Relaxed structures: ZrTa2AlC2

One point defect at a time was put into ZrTa2AlC2: C vacancy; Al vacancy; H interstitial. The perfect cell has 48 atoms. Its lattice was held, and the atoms relaxed.

ZrTa2AlC2 (P63/mmc), relaxed in r2SCAN+D3(BJ)-ATM:
{"group": "P6_3/mmc", "cell": {"a": 3.155, "c": 19.235}, "sites": [["Al", "2b", 0, 0, 0.25], ["C", "4f", "1/3", "2/3", 0.0755], ["Ta", "4f", "1/3", "2/3", 0.6362], ["Zr", "2a", 0, 0, 0]]}

A neutral C vacancy in ZrTa2AlC2 (P63/mmc), 48-atom cell, relaxed in r2SCAN:
{"group": "P3m1", "cell": {"a": 6.326, "c": 19.283}, "sites": [["Al", "1b", "1/3", "2/3", 0.2497], ["Al", "1b", "1/3", "2/3", 0.7503], ["Al", "3d", 0.3335, 0.1668, 0.25], ["Al", "3d", 0.338, 0.169, 0.75], ["C", "1a", 0, 0, 0.9242], ["C", "1c", "2/3", "1/3", 0.0756], ["C", "1c", "2/3", "1/3", 0.4256], ["C", "3d", 0.0003, 0.5002, 0.5749], ["C", "3d", 0.0006, 0.5003, 0.9246], ["C", "3d", 0.1665, 0.333, 0.4248], ["C", "3d", 0.1667, 0.3334, 0.0756], ["Ta", "1a", 0, 0, 0.136], ["Ta", "1a", 0, 0, 0.3647], ["Ta", "1c", "2/3", "1/3", 0.6332], ["Ta", "1c", "2/3", "1/3", 0.8649], ["Ta", "3d", 0.001, 0.5005, 0.3637], ["Ta", "3d", 0.1667, 0.3334, 0.8641], ["Ta", "3d", 0.1693, 0.3387, 0.6379], ["Ta", "3d", 0.5, 0.0001, 0.1361], ["Zr", "1b", "1/3", "2/3", 0.0001], ["Zr", "1b", "1/3", "2/3", 0.501], ["Zr", "3d", 0.3332, 0.1666, 0.0002], ["Zr", "3d", 0.3395, 0.1697, 0.498]]}

A neutral C vacancy in ZrTa2AlC2 (P63/mmc), 48-atom cell, relaxed in PBEsol:
{"group": "P3m1", "cell": {"a": 6.292, "c": 19.189}, "sites": [["Al", "1b", "1/3", "2/3", 0.2497], ["Al", "1b", "1/3", "2/3", 0.7499], ["Al", "3d", 0.3334, 0.1667, 0.25], ["Al", "3d", 0.3369, 0.1684, 0.7499], ["C", "1a", 0, 0, 0.9245], ["C", "1c", "2/3", "1/3", 0.0752], ["C", "1c", "2/3", "1/3", 0.4259], ["C", "3d", 0.0003, 0.5002, 0.5747], ["C", "3d", 0.0005, 0.5003, 0.9249], ["C", "3d", 0.1664, 0.3329, 0.4253], ["C", "3d", 0.1667, 0.3334, 0.0753], ["Ta", "1a", 0, 0, 0.1355], ["Ta", "1a", 0, 0, 0.3651], ["Ta", "1c", "2/3", "1/3", 0.6332], ["Ta", "1c", "2/3", "1/3", 0.8651], ["Ta", "3d", 0.001, 0.5005, 0.3641], ["Ta", "3d", 0.1667, 0.3334, 0.8645], ["Ta", "3d", 0.1688, 0.3376, 0.6373], ["Ta", "3d", 0.5, 0.0001, 0.1356], ["Zr", "1b", "1/3", "2/3", 0.0001], ["Zr", "1b", "1/3", "2/3", 0.501], ["Zr", "3d", 0.3332, 0.1666, 0.0001], ["Zr", "3d", 0.3395, 0.1698, 0.4981]]}

A neutral C vacancy in ZrTa2AlC2 (P63/mmc), 48-atom cell, relaxed in r2SCAN+D3(BJ)-ATM:
{"group": "P3m1", "cell": {"a": 6.311, "c": 19.235}, "sites": [["Al", "1b", "1/3", "2/3", 0.2497], ["Al", "1b", "1/3", "2/3", 0.7502], ["Al", "3d", 0.3335, 0.1667, 0.25], ["Al", "3d", 0.338, 0.169, 0.75], ["C", "1a", 0, 0, 0.9242], ["C", "1c", "2/3", "1/3", 0.0756], ["C", "1c", "2/3", "1/3", 0.4256], ["C", "3d", 0.0004, 0.5002, 0.575], ["C", "3d", 0.0006, 0.5003, 0.9246], ["C", "3d", 0.1665, 0.333, 0.4248], ["C", "3d", 0.1667, 0.3334, 0.0756], ["Ta", "1a", 0, 0, 0.1362], ["Ta", "1a", 0, 0, 0.3646], ["Ta", "1c", "2/3", "1/3", 0.6335], ["Ta", "1c", "2/3", "1/3", 0.8647], ["Ta", "3d", 0.0009, 0.5004, 0.3636], ["Ta", "3d", 0.1667, 0.3334, 0.8638], ["Ta", "3d", 0.1691, 0.3382, 0.638], ["Ta", "3d", 0.5, 0.0001, 0.1363], ["Zr", "1b", "1/3", "2/3", 0.0001], ["Zr", "1b", "1/3", "2/3", 0.501], ["Zr", "3d", 0.3332, 0.1666, 0.0002], ["Zr", "3d", 0.3393, 0.1696, 0.498]]}

A neutral Al vacancy in ZrTa2AlC2 (P63/mmc), 48-atom cell, relaxed in r2SCAN:
{"group": "P-6m2", "cell": {"a": 6.326, "c": 19.283}, "sites": [["Al", "1b", 0, 0, 0.5], ["Al", "3j", 0.0093, 0.5046, 0], ["Al", "3k", 0.0005, 0.5003, 0.5], ["C", "2h", "1/3", "2/3", 0.1698], ["C", "2i", "2/3", "1/3", 0.3245], ["C", "6n", 0.1666, 0.3333, 0.3248], ["C", "6n", 0.3348, 0.1674, 0.173], ["Ta", "2h", "1/3", "2/3", 0.3847], ["Ta", "2i", "2/3", "1/3", 0.1129], ["Ta", "6n", 0.1645, 0.3289, 0.1133], ["Ta", "6n", 0.3334, 0.1667, 0.385], ["Zr", "2g", 0, 0, 0.249], ["Zr", "6n", 0.5005, 0.001, 0.2488]]}

A neutral Al vacancy in ZrTa2AlC2 (P63/mmc), 48-atom cell, relaxed in PBEsol:
{"group": "P-6m2", "cell": {"a": 6.292, "c": 19.189}, "sites": [["Al", "1b", 0, 0, 0.5], ["Al", "3j", 0.0071, 0.5035, 0], ["Al", "3k", 0.0002, 0.5001, 0.5], ["C", "2h", "1/3", "2/3", 0.1704], ["C", "2i", "2/3", "1/3", 0.324], ["C", "6n", 0.1666, 0.3333, 0.3243], ["C", "6n", 0.3344, 0.1672, 0.1731], ["Ta", "2h", "1/3", "2/3", 0.3843], ["Ta", "2i", "2/3", "1/3", 0.1135], ["Ta", "6n", 0.1649, 0.3298, 0.1135], ["Ta", "6n", 0.3335, 0.1667, 0.3845], ["Zr", "2g", 0, 0, 0.249], ["Zr", "6n", 0.5004, 0.0007, 0.2488]]}

A neutral Al vacancy in ZrTa2AlC2 (P63/mmc), 48-atom cell, relaxed in r2SCAN+D3(BJ)-ATM:
{"group": "P-6m2", "cell": {"a": 6.311, "c": 19.235}, "sites": [["Al", "1b", 0, 0, 0.5], ["Al", "3j", 0.0093, 0.5047, 0], ["Al", "3k", 0.0005, 0.5002, 0.5], ["C", "2h", "1/3", "2/3", 0.1697], ["C", "2i", "2/3", "1/3", 0.3245], ["C", "6n", 0.1666, 0.3333, 0.3248], ["C", "6n", 0.3348, 0.1674, 0.1729], ["Ta", "2h", "1/3", "2/3", 0.3849], ["Ta", "2i", "2/3", "1/3", 0.1126], ["Ta", "6n", 0.1644, 0.3288, 0.1129], ["Ta", "6n", 0.3334, 0.1667, 0.3851], ["Zr", "2g", 0, 0, 0.2489], ["Zr", "6n", 0.5005, 0.0009, 0.2487]]}

A neutral H interstitial in ZrTa2AlC2 (P63/mmc), 48-atom cell, relaxed in r2SCAN:
{"group": "P3m1", "cell": {"a": 6.326, "c": 19.283}, "sites": [["Al", "1c", "2/3", "1/3", 0.25], ["Al", "1c", "2/3", "1/3", 0.7501], ["Al", "3d", 0.1666, 0.3332, 0.7501], ["Al", "3d", 0.1746, 0.3492, 0.2487], ["C", "1a", 0, 0, 0.0756], ["C", "1a", 0, 0, 0.4277], ["C", "1b", "1/3", "2/3", 0.5756], ["C", "1b", "1/3", "2/3", 0.9244], ["C", "3d", 0.3332, 0.1666, 0.5755], ["C", "3d", 0.3334, 0.1667, 0.9245], ["C", "3d", 0.5002, 0.0003, 0.4248], ["C", "3d", 0.5006, 0.0012, 0.0751], ["H", "1a", 0, 0, 0.3077], ["Ta", "1a", 0, 0, 0.6364], ["Ta", "1a", 0, 0, 0.864], ["Ta", "1b", "1/3", "2/3", 0.1343], ["Ta", "1b", "1/3", "2/3", 0.3644], ["Ta", "3d", 0.0001, 0.5, 0.8639], ["Ta", "3d", 0.3313, 0.1657, 0.3631], ["Ta", "3d", 0.3328, 0.1664, 0.1364], ["Ta", "3d", 0.5002, 0.0003, 0.6365], ["Zr", "1c", "2/3", "1/3", 0.5003], ["Zr", "1c", "2/3", "1/3", 0.9999], ["Zr", "3d", 0.1665, 0.333, 0.9998], ["Zr", "3d", 0.1667, 0.3334, 0.5005]]}

A neutral H interstitial in ZrTa2AlC2 (P63/mmc), 48-atom cell, relaxed in PBEsol:
{"group": "P3m1", "cell": {"a": 6.292, "c": 19.189}, "sites": [["Al", "1c", "2/3", "1/3", 0.25], ["Al", "1c", "2/3", "1/3", 0.7501], ["Al", "3d", 0.1666, 0.3332, 0.7501], ["Al", "3d", 0.1738, 0.3476, 0.2487], ["C", "1a", 0, 0, 0.0752], ["C", "1a", 0, 0, 0.4278], ["C", "1b", "1/3", "2/3", 0.5753], ["C", "1b", "1/3", "2/3", 0.9247], ["C", "3d", 0.3332, 0.1666, 0.5753], ["C", "3d", 0.3334, 0.1667, 0.9248], ["C", "3d", 0.5001, 0.0001, 0.4251], ["C", "3d", 0.5005, 0.0011, 0.0748], ["H", "1a", 0, 0, 0.3079], ["Ta", "1a", 0, 0, 0.636], ["Ta", "1a", 0, 0, 0.8644], ["Ta", "1b", "1/3", "2/3", 0.1341], ["Ta", "1b", "1/3", "2/3", 0.3647], ["Ta", "3d", 0, 0.5, 0.8644], ["Ta", "3d", 0.3316, 0.1658, 0.3637], ["Ta", "3d", 0.3328, 0.1664, 0.1359], ["Ta", "3d", 0.5001, 0.0003, 0.6361], ["Zr", "1c", "2/3", "1/3", 0.5002], ["Zr", "1c", "2/3", "1/3", 0.9999], ["Zr", "3d", 0.1665, 0.333, 0.9998], ["Zr", "3d", 0.1667, 0.3335, 0.5005]]}

A neutral H interstitial in ZrTa2AlC2 (P63/mmc), 48-atom cell, relaxed in r2SCAN+D3(BJ)-ATM:
{"group": "P3m1", "cell": {"a": 6.311, "c": 19.235}, "sites": [["Al", "1c", "2/3", "1/3", 0.25], ["Al", "1c", "2/3", "1/3", 0.7501], ["Al", "3d", 0.1666, 0.3332, 0.7501], ["Al", "3d", 0.1746, 0.3491, 0.2487], ["C", "1a", 0, 0, 0.0756], ["C", "1a", 0, 0, 0.4276], ["C", "1b", "1/3", "2/3", 0.5756], ["C", "1b", "1/3", "2/3", 0.9244], ["C", "3d", 0.3332, 0.1666, 0.5755], ["C", "3d", 0.3334, 0.1667, 0.9245], ["C", "3d", 0.5002, 0.0003, 0.4248], ["C", "3d", 0.5006, 0.0012, 0.0751], ["H", "1a", 0, 0, 0.3074], ["Ta", "1a", 0, 0, 0.6366], ["Ta", "1a", 0, 0, 0.8638], ["Ta", "1b", "1/3", "2/3", 0.1345], ["Ta", "1b", "1/3", "2/3", 0.3642], ["Ta", "3d", 0, 0.5, 0.8637], ["Ta", "3d", 0.3314, 0.1657, 0.3629], ["Ta", "3d", 0.3328, 0.1664, 0.1367], ["Ta", "3d", 0.5001, 0.0003, 0.6367], ["Zr", "1c", "2/3", "1/3", 0.5003], ["Zr", "1c", "2/3", "1/3", 0.9999], ["Zr", "3d", 0.1665, 0.333, 0.9998], ["Zr", "3d", 0.1667, 0.3334, 0.5005]]}
